Relaxed structures: Pnnm RuSb2(010) on R-3m GeSb2Te4(0001)

5 cells of RuSb2(010) on 6 of GeSb2Te4(0001), with [10-2] along [1-210]; the film is strained by +3.5% and −4.5% in the plane and −0.5% along its normal. The learned potential PET-MAD placed the film on the substrate, for up to three pairs of terminations. DFT then relaxed up to 6 Å on each side of the interface, with the rest of the substrate held and the rest of the film rigid, and the same atoms of each slab alone.

The interface (12 Ge, 35 Ru, 94 Sb and 48 Te atoms), relaxed in r2SCAN+rVV10:
189
Lattice="-8.5197 0 0 2.1299 -11.0674 0 0 0 64" pbc="T T F"
Te -6.388 -8.607 7.428
Te -2.128 -8.607 7.428
Te -4.258 -4.918 7.428
Te 0.002 -4.918 7.428
Te -6.388 -1.229 7.428
Te -2.128 -1.229 7.428
Sb -4.254 -9.835 9.127
Sb 0.006 -9.835 9.127
Sb -6.384 -6.146 9.127
Sb -2.124 -6.146 9.127
Sb -4.254 -2.457 9.127
Sb 0.006 -2.457 9.127
Te -6.388 -11.065 11.137
Te -2.129 -11.065 11.137
Te -4.258 -7.376 11.137
Te 0.001 -7.376 11.137
Te -6.388 -3.687 11.137
Te -2.129 -3.687 11.137
Ge -6.39 -8.608 12.794
Ge -2.13 -8.608 12.794
Ge -4.26 -4.919 12.794
Ge 0 -4.919 12.794
Ge -6.39 -1.23 12.794
Ge -2.13 -1.23 12.794
Te -4.26 -9.838 14.483
Te 0 -9.838 14.483
Te -6.39 -6.149 14.483
Te -2.13 -6.149 14.483
Te -4.26 -2.459 14.483
Te 0 -2.459 14.483
Sb -4.26 -7.378 16.491
Sb 0 -7.378 16.491
Sb -6.39 -3.689 16.491
Sb -2.13 -3.689 16.491
Sb -4.26 0 16.491
Sb 0 0 16.491
Te -6.39 -8.608 18.191
Te -2.13 -8.608 18.191
Te -4.26 -4.919 18.191
Te 0 -4.919 18.191
Te -6.39 -1.23 18.191
Te -2.13 -1.23 18.191
Te -4.26 -9.838 21.147
Te 0 -9.838 21.147
Te -6.39 -6.149 21.147
Te -2.13 -6.149 21.147
Te -4.26 -2.459 21.147
Te 0 -2.459 21.147
Sb -4.26 -7.378 22.847
Sb 0 -7.378 22.847
Sb -6.39 -3.689 22.847
Sb -2.13 -3.689 22.847
Sb -4.26 0 22.847
Sb 0 0 22.847
Te -6.39 -8.608 24.855
Te -2.13 -8.608 24.855
Te -4.26 -4.919 24.855
Te 0 -4.919 24.855
Te -6.39 -1.23 24.855
Te -2.13 -1.23 24.855
Ge -4.26 -9.838 26.544
Ge 0 -9.838 26.544
Ge -6.39 -6.149 26.544
Ge -2.13 -6.149 26.544
Ge -4.26 -2.459 26.544
Ge 0 -2.459 26.544
Te -2.089 -11.045 28.201
Te -4.237 -7.402 28.199
Te -0.026 -7.377 28.21
Te -6.403 -3.738 28.194
Te -2.158 -3.662 28.195
Te -0.016 -0.035 28.216
Sb -6.42 -8.611 30.142
Sb -6.375 -1.284 30.125
Sb -4.211 -4.91 30.209
Sb -0.012 -4.889 30.18
Sb -2.13 -8.572 30.253
Sb -2.128 -1.183 30.277
Te -4.305 -9.92 31.82
Te -6.418 -6.136 31.819
Te 0.084 -2.428 31.904
Te 0.043 -9.793 31.984
Te -2.147 -6.137 32.025
Te -4.286 -2.525 31.96
Sb 0.565 -4.983 34.723
Sb -1.635 -2.772 34.745
Sb -3.741 -0.556 34.705
Sb -5.782 -7.258 34.783
Sb -3.645 -9.388 34.864
Ru 0.34 -7.366 35.846
Ru -1.823 -5.151 35.828
Ru -6.08 -9.622 35.882
Ru -3.993 -2.948 35.855
Ru -6.101 -0.746 35.868
Sb -0.063 -9.927 36.607
Sb -4.306 -5.487 36.623
Sb -6.466 -3.295 36.623
Sb -0.071 -1.085 36.611
Sb -2.13 -7.662 36.681
Sb -3.243 -11.003 38.134
Sb -5.371 -8.794 38.145
Sb 1.025 -6.572 38.128
Sb -1.114 -4.362 38.119
Sb -3.251 -2.151 38.126
Ru -0.802 -10.736 39.037
Ru -5.058 -6.308 39.042
Ru -7.195 -4.096 39.044
Ru -0.807 -1.888 39.037
Ru -2.924 -8.513 39.054
Sb 1.633 -10.455 39.993
Sb -0.496 -8.241 39.993
Sb -2.626 -6.028 39.993
Sb -4.756 -3.814 39.993
Sb -6.886 -1.601 39.993
Sb -3.689 -9.357 41.442
Sb -5.819 -7.144 41.442
Sb 0.571 -4.93 41.442
Sb -1.559 -2.717 41.442
Sb -3.689 -0.503 41.442
Ru -6.131 -9.639 42.382
Ru 0.259 -7.426 42.382
Ru -1.871 -5.212 42.382
Ru -4.001 -2.999 42.382
Ru -6.131 -0.785 42.382
Sb -0.055 -9.927 43.323
Sb -2.185 -7.714 43.323
Sb -4.315 -5.5 43.323
Sb -6.445 -3.287 43.323
Sb -0.055 -1.073 43.323
Sb -3.248 -11.031 44.774
Sb -5.378 -8.817 44.774
Sb 1.011 -6.604 44.774
Sb -1.119 -4.39 44.774
Sb -3.248 -2.177 44.774
Ru -0.808 -10.743 45.717
Ru -2.938 -8.53 45.717
Ru -5.068 -6.316 45.717
Ru -7.198 -4.103 45.717
Ru -0.808 -1.889 45.717
Sb 1.633 -10.455 46.658
Sb -0.496 -8.241 46.658
Sb -2.626 -6.028 46.658
Sb -4.756 -3.814 46.658
Sb -6.886 -1.601 46.658
Sb -3.689 -9.357 48.107
Sb -5.819 -7.144 48.107
Sb 0.571 -4.93 48.107
Sb -1.559 -2.717 48.107
Sb -3.689 -0.503 48.107
Ru -6.131 -9.639 49.047
Ru 0.259 -7.426 49.047
Ru -1.871 -5.212 49.047
Ru -4.001 -2.999 49.047
Ru -6.131 -0.785 49.047
Sb -0.055 -9.927 49.988
Sb -2.185 -7.714 49.988
Sb -4.315 -5.5 49.988
Sb -6.445 -3.287 49.988
Sb -0.055 -1.073 49.988
Sb -3.248 -11.031 51.439
Sb -5.378 -8.817 51.439
Sb 1.011 -6.604 51.439
Sb -1.119 -4.39 51.439
Sb -3.248 -2.177 51.439
Ru -0.812 -10.755 52.386
Ru -2.942 -8.542 52.386
Ru -5.072 -6.328 52.386
Ru -7.202 -4.115 52.386
Ru -0.812 -1.902 52.386
Sb 1.635 -10.481 53.283
Sb -0.495 -8.267 53.283
Sb -2.625 -6.054 53.283
Sb -4.755 -3.84 53.283
Sb -6.885 -1.627 53.283
Sb -3.714 -9.36 54.824
Sb -5.844 -7.147 54.824
Sb 0.546 -4.933 54.824
Sb -1.584 -2.72 54.824
Sb -3.714 -0.506 54.824
Ru -6.209 -9.698 55.581
Ru 0.181 -7.484 55.581
Ru -1.949 -5.271 55.581
Ru -4.079 -3.058 55.581
Ru -6.209 -0.844 55.581
Sb -0.064 -9.866 56.719
Sb -2.194 -7.652 56.719
Sb -4.324 -5.439 56.719
Sb -6.454 -3.226 56.719
Sb -0.064 -1.012 56.719

The strained slab of Pnnm RuSb2(010) alone (35 Ru and 70 Sb atoms), relaxed in r2SCAN+rVV10:
105
Lattice="-8.5197 0 0 2.1299 -11.0674 0 0 0 35.84" pbc="T T F"
Sb -3.716 -9.442 6.908
Sb -5.846 -7.228 6.909
Sb 0.544 -5.015 6.908
Sb -1.586 -2.801 6.908
Sb -3.716 -0.588 6.909
Ru -6.097 -9.606 8.072
Ru 0.293 -7.393 8.072
Ru -1.837 -5.179 8.072
Ru -3.967 -2.966 8.072
Ru -6.097 -0.752 8.072
Sb -0.078 -9.957 8.812
Sb -2.208 -7.743 8.812
Sb -4.338 -5.53 8.812
Sb -6.468 -3.316 8.812
Sb -0.078 -1.103 8.812
Sb -3.257 -11.013 10.33
Sb -5.387 -8.8 10.33
Sb 1.002 -6.586 10.33
Sb -1.127 -4.373 10.33
Sb -3.257 -2.159 10.33
Ru -0.817 -10.749 11.252
Ru -2.947 -8.536 11.252
Ru -5.077 -6.323 11.252
Ru -7.207 -4.109 11.252
Ru -0.818 -1.896 11.252
Sb 1.616 -10.471 12.195
Sb -0.514 -8.257 12.195
Sb -2.644 -6.044 12.195
Sb -4.774 -3.83 12.195
Sb -6.904 -1.617 12.195
Sb -3.707 -9.373 13.644
Sb -5.837 -7.16 13.644
Sb 0.553 -4.946 13.644
Sb -1.577 -2.733 13.644
Sb -3.707 -0.519 13.644
Ru -6.149 -9.655 14.584
Ru 0.241 -7.442 14.584
Ru -1.889 -5.228 14.584
Ru -4.019 -3.015 14.584
Ru -6.149 -0.801 14.584
Sb -0.073 -9.943 15.525
Sb -2.203 -7.73 15.525
Sb -4.333 -5.516 15.525
Sb -6.463 -3.303 15.525
Sb -0.073 -1.089 15.525
Sb -3.266 -11.047 16.976
Sb -5.396 -8.833 16.976
Sb 0.994 -6.62 16.976
Sb -1.136 -4.406 16.976
Sb -3.266 -2.193 16.976
Ru -0.826 -10.759 17.919
Ru -2.956 -8.546 17.919
Ru -5.086 -6.332 17.919
Ru -7.216 -4.119 17.919
Ru -0.826 -1.905 17.919
Sb 1.616 -10.471 18.86
Sb -0.514 -8.257 18.86
Sb -2.644 -6.044 18.86
Sb -4.774 -3.83 18.86
Sb -6.904 -1.617 18.86
Sb -3.707 -9.373 20.309
Sb -5.837 -7.16 20.309
Sb 0.553 -4.946 20.309
Sb -1.577 -2.733 20.309
Sb -3.707 -0.519 20.309
Ru -6.149 -9.655 21.249
Ru 0.241 -7.442 21.249
Ru -1.889 -5.228 21.249
Ru -4.019 -3.015 21.249
Ru -6.149 -0.801 21.249
Sb -0.073 -9.943 22.19
Sb -2.203 -7.73 22.19
Sb -4.333 -5.516 22.19
Sb -6.463 -3.303 22.19
Sb -0.073 -1.089 22.19
Sb -3.266 -11.047 23.641
Sb -5.396 -8.833 23.641
Sb 0.994 -6.62 23.641
Sb -1.136 -4.406 23.641
Sb -3.266 -2.193 23.641
Ru -0.83 -10.771 24.588
Ru -2.96 -8.558 24.588
Ru -5.09 -6.344 24.588
Ru -7.219 -4.131 24.588
Ru -0.83 -1.918 24.588
Sb 1.617 -10.497 25.485
Sb -0.513 -8.283 25.485
Sb -2.643 -6.07 25.485
Sb -4.772 -3.856 25.485
Sb -6.902 -1.643 25.485
Sb -3.731 -9.376 27.026
Sb -5.861 -7.163 27.026
Sb 0.528 -4.949 27.026
Sb -1.602 -2.736 27.026
Sb -3.731 -0.522 27.026
Ru -6.227 -9.714 27.783
Ru 0.163 -7.5 27.783
Ru -1.967 -5.287 27.783
Ru -4.097 -3.074 27.783
Ru -6.227 -0.86 27.783
Sb -0.082 -9.882 28.921
Sb -2.212 -7.668 28.921
Sb -4.342 -5.455 28.921
Sb -6.472 -3.242 28.921
Sb -0.082 -1.028 28.921
